Relaxed structures: Si0.53125Ge0.46875/Si0.125Ge0.875 on Ge(001)

Each layer is strained to the substrate's lattice, and an alloy is one quasirandom cell.

A superlattice of the two layers (Ge62Si34), relaxed in r2SCAN:
96
Lattice="7.9903 0 0 0 7.9903 0 0 0 33.0913" pbc="T T T"
Ge 0.025 0.003 0.713
Si 3.969 0.021 0.693
Ge 0.032 3.99 0.697
Si 3.962 3.973 0.656
Si 2.037 3.99 2.042
Ge 5.951 3.99 2.044
Si 2.029 0.003 2.06
Ge 5.96 0.003 2.074
Si 2.036 2.003 3.366
Si 5.957 2.005 3.424
Si 1.995 5.985 3.358
Si 5.997 5.982 3.414
Ge 0.016 2.027 4.715
Si 3.98 2 4.745
Si 0.016 5.963 4.696
Ge 3.98 5.99 4.754
Si 3.965 0.03 6.084
Si 0.031 4.028 6.077
Si 3.965 3.965 6.085
Ge 0.031 7.956 6.076
Si 2.027 0 7.437
Ge 5.961 0 7.441
Si 2.002 3.997 7.413
Ge 5.989 3.997 7.416
Ge 1.977 2.005 8.787
Ge 6.011 2.005 8.849
Ge 2.042 5.987 8.789
Ge 5.949 5.987 8.85
Si 0.017 2 10.182
Ge 3.976 2.008 10.239
Ge 0.017 5.992 10.181
Si 3.976 5.984 10.237
Ge 0.034 0.032 11.559
Ge 0.032 3.965 11.567
Si 3.964 4.027 11.59
Si 3.963 7.96 11.563
Si 2.024 0 12.929
Ge 5.966 -0.001 12.922
Si 2.017 3.997 12.945
Ge 5.973 3.997 12.95
Si 2.035 1.992 14.245
Si 1.97 6 14.25
Si 5.96 1.985 14.293
Si 6.024 6.007 14.297
Ge 0.015 1.964 15.6
Si 3.985 1.991 15.605
Si 0.015 6.028 15.622
Ge 3.985 6.001 15.594
Ge 3.963 0.025 16.999
Ge 0.007 4.014 16.969
Ge 3.989 3.971 16.972
Si 0.033 7.974 16.995
Si 1.973 0.005 18.368
Ge 6.02 0.005 18.356
Ge 1.999 3.991 18.388
Ge 5.992 3.991 18.377
Ge 2.014 1.966 19.779
Ge 5.975 1.993 19.794
Ge 1.994 6.025 19.757
Ge 5.996 5.998 19.774
Ge 0.002 1.994 21.185
Si 3.992 1.989 21.167
Ge 0.003 5.997 21.189
Ge 3.991 6.002 21.174
Ge -0.001 0.006 22.602
Ge 3.996 0.03 22.565
Ge 0.003 3.989 22.595
Ge 3.991 3.966 22.559
Ge 2.007 0.01 23.996
Ge 5.983 0.01 23.996
Ge 2.002 3.985 24.001
Ge 5.987 3.985 24.001
Ge 2.021 1.994 25.43
Ge 5.97 1.989 25.434
Ge 1.998 5.996 25.399
Ge 5.994 6.001 25.403
Ge 0.003 1.967 26.835
Si 3.993 1.992 26.805
Ge 0.004 6.023 26.835
Ge 3.993 5.997 26.804
Si 0.024 0.006 28.237
Ge 3.97 0.027 28.198
Ge 3.997 3.966 28.177
Ge 7.987 3.989 28.223
Si 1.985 0.009 29.577
Ge 6.006 0.009 29.59
Ge 2.013 3.985 29.606
Ge 5.975 3.984 29.619
Ge 2.03 1.96 30.997
Ge 5.956 1.987 31.04
Ge 2.006 6.027 30.963
Ge 5.98 6 31.006
Ge 0.011 1.99 32.387
Si 3.979 1.982 32.431
Ge 0.012 5.998 32.385
Ge 3.979 6.007 32.422
